Relaxed surfaces of Sn5O6 (C2/c)

Miller indices refer to the conventional cell with roughly a = 28.7 Å, b = 5.2 Å, c = 5.5 Å, beta = 106.3°. A slab's termination, or an adsorbate's site, needn't be the most stable one. Unless it was free, the lattice is the bulk crystal's, which may come from another functional.

A (100) slab (12 O and 10 Sn atoms), relaxed in r2SCAN with the first 6 atoms held:
22
Lattice="5.2108 0 0 0 5.4706 0 0 0 24.972" pbc="T T F"
O 0.342 2.363 10.487
O 4.868 5.098 10.487
O 2.149 0.815 11.616
O 3.062 3.55 11.616
Sn 1.337 2.625 12.338
Sn 3.873 5.36 12.338
Sn 3.932 1.504 7.149
Sn 1.279 4.239 7.149
O 0.468 0.595 7.855
O 4.742 3.33 7.855
O 2.951 1.774 8.999
O 2.26 4.51 8.999
Sn 1.302 0.702 9.739
Sn 3.909 3.438 9.739
Sn 1.341 0.019 15.471
Sn 3.87 2.755 15.471
O 5.21 1.387 16.571
O 0.001 4.122 16.571
O 2.606 1.388 16.705
O 2.604 4.124 16.705
Sn 3.941 0.019 17.806
Sn 1.269 2.754 17.806

A (311) slab (48 O and 40 Sn atoms), relaxed in r2SCAN with the first 36 atoms held:
88
Lattice="7.5551 0 0 -2.4106 16.2527 0 0 0 26.8051" pbc="T T F"
O 1.886 8.114 11.401
Sn 0.027 9.049 11.544
Sn 3.756 9.075 11.587
Sn -1.7 12.794 11.603
Sn 2.085 12.79 11.596
O 0.524 5.28 11.803
Sn 2.389 6.153 11.794
Sn 6.166 6.153 11.794
O 4.253 7.027 11.786
Sn 1.021 3.232 12.002
Sn 4.751 3.258 12.045
Sn 0.282 15.77 11.993
Sn 4.067 15.765 11.986
O 2.891 4.193 12.188
O -1.604 14.773 12.599
O 2.173 14.773 12.599
O -0.849 7.754 12.972
O 5.502 4.833 13.233
O 3.237 9.446 13.572
O 2.033 6.526 13.834
O 0.377 15.759 14.206
O 4.155 15.759 14.206
O 5.847 10.087 14.617
Sn 0.162 11.048 14.803
Sn 3.988 11.022 14.76
Sn -1.509 14.763 14.812
Sn 2.261 14.767 14.819
O 4.486 7.253 15.019
Sn -1.205 8.126 15.011
Sn 2.572 8.126 15.011
O 0.659 9 15.002
Sn 2.884 1.486 15.202
Sn 6.653 1.49 15.209
Sn 4.982 5.205 15.218
Sn 1.157 5.231 15.261
O -0.703 6.166 15.404
O 2.461 5.635 7.108
Sn 3.653 1.863 7.253
O 1.691 2.514 7.419
O 3.978 11.794 7.834
O 0.205 11.851 7.791
O 5.24 6.132 8.098
O 6.284 2.425 8.184
Sn 3.345 7.083 8.181
Sn -0.458 7.157 8.253
O -0.004 5.111 8.444
Sn 2.073 10.918 8.382
Sn 5.876 10.916 8.355
O 3.86 3.471 8.473
Sn 1.898 4.344 8.504
Sn 0.411 1.423 8.741
Sn 5.731 4.253 8.669
Sn 0.209 13.773 8.728
Sn 3.984 13.759 8.713
O -1.664 12.778 9.405
O 2.093 12.799 9.401
O 2.598 5.818 9.77
O 1.179 3.013 9.948
O -0.758 7.467 10.335
O 5.558 4.553 10.638
O 0.232 13.78 11.002
O 4.017 13.794 10.972
O 0.951 0.5 15.803
O 4.722 0.486 15.833
O 3.181 9.727 16.167
O 1.941 6.813 16.47
O 0.004 11.267 16.857
O 6.141 8.462 17.035
O 2.847 1.501 17.401
O 6.645 1.481 17.404
Sn 0.974 0.506 18.078
Sn 4.754 0.521 18.092
Sn 3.008 10.027 18.136
Sn 0.772 12.856 18.065
Sn -0.715 9.936 18.301
O 4.879 10.808 18.332
Sn 2.863 3.364 18.45
Sn 6.666 3.362 18.423
O 1.188 9.169 18.361
Sn 1.641 7.123 18.553
Sn 5.394 7.197 18.624
O 2.454 11.855 18.621
O 3.499 8.147 18.707
O 0.978 2.429 19.014
O 4.761 2.485 18.971
O -0.508 11.766 19.386
Sn 5.086 12.417 19.552
O -1.278 8.645 19.697

A (701) slab (96 O and 80 Sn atoms), relaxed in r2SCAN with the first 94 atoms held:
176
Lattice="5.2108 0 0 0 54.1514 0 0 0 28.5883" pbc="T T F"
O 0 3.525 11.495
O 2.605 3.525 11.495
Sn 3.908 17.063 11.495
O 0.001 30.601 11.495
O 2.605 30.601 11.495
Sn 3.908 44.139 11.495
Sn 1.337 11.732 11.645
Sn 1.268 38.808 11.645
O 4.868 15.254 11.701
O 0.457 20.47 11.651
O 2.948 42.33 11.701
O 2.149 47.545 11.651
Sn 3.902 5.298 11.797
Sn 3.914 32.374 11.797
Sn 1.297 26.478 12.593
Sn 1.309 53.554 12.593
O 3.062 11.306 12.738
O 2.263 16.522 12.689
Sn 3.943 20.044 12.745
O 4.754 38.382 12.738
O 0.342 43.598 12.689
Sn 3.873 47.12 12.745
O 0 1.175 12.895
O 2.606 1.175 12.895
Sn 1.303 14.713 12.895
O 2.606 28.251 12.895
O 5.21 28.251 12.895
Sn 1.303 41.789 12.895
Sn 3.873 9.382 13.045
Sn 3.943 36.458 13.045
O 0.342 12.904 13.101
O 4.754 18.119 13.051
O 2.263 39.979 13.101
O 3.062 45.195 13.051
Sn 1.309 2.948 13.196
Sn 1.297 30.023 13.196
Sn 3.914 24.128 13.992
Sn 3.902 51.204 13.992
O 2.149 8.956 14.138
O 2.948 14.172 14.088
Sn 1.268 17.694 14.144
O 0.457 36.032 14.138
O 4.868 41.248 14.088
Sn 1.337 44.77 14.144
Sn 3.908 12.363 14.294
O 0.001 25.901 14.294
O 2.605 25.901 14.294
Sn 3.908 39.438 14.294
O 0 52.976 14.294
O 2.605 52.976 14.294
Sn 1.337 7.032 14.444
Sn 1.268 34.107 14.444
O 4.868 10.554 14.5
O 0.457 15.769 14.45
O 2.948 37.629 14.5
O 2.149 42.845 14.45
Sn 3.902 0.598 14.596
Sn 3.914 27.673 14.596
Sn 1.297 21.778 15.392
Sn 1.309 48.854 15.392
O 3.062 6.606 15.537
O 2.263 11.822 15.488
Sn 3.943 15.344 15.544
O 4.754 33.682 15.537
O 0.342 38.898 15.488
Sn 3.873 42.419 15.544
Sn 1.303 10.013 15.694
O 2.606 23.551 15.694
O 5.21 23.551 15.694
Sn 1.303 37.088 15.694
O 0 50.626 15.694
O 2.606 50.626 15.694
Sn 3.873 4.682 15.844
Sn 3.943 31.757 15.844
O 0.342 8.203 15.9
O 4.754 13.419 15.85
O 2.263 35.279 15.9
O 3.062 40.495 15.85
Sn 1.297 25.323 15.996
Sn 1.309 52.399 15.996
Sn 3.914 19.428 16.791
Sn 3.902 46.503 16.791
O 2.149 4.256 16.937
O 2.948 9.472 16.887
Sn 1.268 12.994 16.943
O 0.457 31.332 16.937
O 4.868 36.547 16.887
Sn 1.337 40.069 16.943
Sn 3.908 7.663 17.093
O 0.001 21.2 17.093
O 2.605 21.2 17.093
Sn 3.908 34.738 17.093
O 0 48.276 17.093
O 2.605 48.276 17.093
O 4.663 47.93 7.108
Sn 3.889 46.081 7.336
O 4.517 50.781 8.225
O 1.981 18.505 8.443
Sn 3.936 6.537 8.462
Sn 3.877 33.625 8.47
O 0.374 45.515 8.555
Sn 1.282 16.631 8.742
Sn 4.053 48.873 8.703
O 2.419 8.117 8.766
O 0.173 35.206 8.793
Sn 1.241 43.614 8.794
O 2.836 47.212 8.873
Sn 3.132 51.85 9.122
Sn 3.568 9.725 9.2
Sn 4.23 36.81 9.233
O 4.938 8.281 9.317
O 2.862 35.361 9.325
Sn 1.325 4.088 9.774
O 2.071 21.327 9.797
Sn 1.28 31.167 9.773
O 3.005 16.074 9.947
O 4.761 43.09 9.945
O 2.729 49.996 9.941
O 2.702 5.776 10.064
Sn 1.467 19.421 10.084
O 5.114 32.855 10.069
Sn 1.288 46.536 10.069
O 0.256 48.381 10.056
O 0.11 5.83 10.18
Sn 3.839 14.162 10.187
O 2.496 32.908 10.188
Sn 3.938 41.183 10.231
O 0.281 17.742 10.311
O 2.268 44.727 10.285
Sn 1.319 7.583 10.53
Sn 1.282 34.659 10.546
Sn 3.915 1.782 11.186
Sn 3.9 28.853 11.175
O 2.147 13.65 11.338
O 2.987 18.905 11.31
Sn 1.282 22.331 11.288
O 0.459 40.721 11.333
O 4.881 45.954 11.313
Sn 1.366 49.484 11.451
Sn 1.366 2.32 17.138
O 0.455 11.079 17.248
O 2.151 38.151 17.243
O 4.876 5.842 17.281
Sn 1.274 29.472 17.309
O 2.993 32.89 17.285
Sn 3.899 22.944 17.417
Sn 3.916 50.014 17.407
O 2.34 18.791 18.08
O 0.26 45.873 18.092
Sn 0.992 17.334 18.217
Sn 1.611 44.417 18.212
O 2.267 7.073 18.305
O 0.283 34.06 18.278
Sn 3.939 10.621 18.357
Sn 3.838 37.641 18.402
O 0.259 3.417 18.536
Sn 1.287 5.267 18.52
O 5.023 18.941 18.542
Sn 1.468 32.384 18.506
O 2.789 46.023 18.546
O 2.733 1.804 18.644
O 4.759 8.711 18.645
O 3.007 35.727 18.643
Sn 1.277 20.572 18.783
O 2.063 30.474 18.8
Sn 1.328 47.653 18.785
Sn 3.136 54.104 19.464
O 2.836 4.588 19.716
Sn 1.24 8.189 19.795
Sn 1.283 35.173 19.848
Sn 4.053 2.929 19.887
O 0.375 6.286 20.036
O 1.981 33.297 20.149
O 4.514 1.02 20.368
Sn 3.89 5.722 21.252
O 4.664 3.873 21.482

A (510) slab (36 O and 30 Sn atoms), relaxed in r2SCAN with the first 24 atoms held:
66
Lattice="5.4706 0 0 -1.3547 19.0166 0 0 0 27.5711" pbc="T T F"
O 3.55 17.979 11.61
O -0.372 15.919 12.153
Sn 1.382 6.484 12.684
O 2.363 15.45 12.652
Sn -0.11 17.948 12.695
O 0.013 4.738 12.839
O 2.748 4.739 12.838
Sn 0.703 14.247 12.839
Sn 1.38 2.992 12.993
Sn 1.517 10.545 12.982
O 4.514 13.043 13.025
O 1.779 12.574 13.524
O 3.327 10.514 14.067
Sn 4.117 4.692 14.591
Sn 2.625 16.116 14.644
O 0.013 2.954 14.736
O 2.748 2.953 14.737
O 0.592 9.889 14.732
Sn 3.439 12.462 14.737
O 0.815 15.035 14.741
Sn 4.252 8.807 14.829
Sn 4.115 1.215 14.882
O 3.55 14.409 15.406
O -0.372 12.349 15.949
Sn 3.576 17.41 7.505
O -0.139 18.394 7.609
O 2.505 18.627 8.905
Sn 1.629 6.898 9.183
Sn 1.542 13.97 9.187
Sn 0.716 17.647 9.193
O -0.975 16.488 9.265
O 2.783 8.537 9.366
O 1.754 15.999 9.754
O 3.32 14.004 10.322
Sn 4.04 0.627 10.723
O 0.05 6.769 10.842
O 0.782 18.657 10.941
O 2.77 6.507 11.013
Sn 3.924 8.387 11.014
O 0.593 13.408 10.952
Sn 3.447 15.97 10.954
Sn 4.185 4.867 11.05
Sn 4.26 12.316 11.069
Sn 1.347 2.855 16.503
O 2.385 11.931 16.457
Sn -0.111 14.385 16.495
O -0.027 1.122 16.603
Sn 0.724 10.736 16.61
O 2.726 1.061 16.705
O 4.494 9.55 16.784
Sn 0.095 18.381 16.886
O 1.769 9.115 17.304
Sn 0.842 7.464 18.39
Sn 2.586 12.695 18.425
Sn 4.107 1.073 18.45
Sn 3.449 9.173 18.48
O 0.777 11.622 18.508
Sn 3.142 16.608 18.557
O -1.191 18.557 18.615
O 1.53 18.152 18.744
O 3.489 11.01 19.321
O 2.598 7.654 19.359
O -0.226 8.98 19.463
O 4.282 16.459 20.2
Sn -0.045 10.891 20.29
Sn -0.034 18.096 20.406
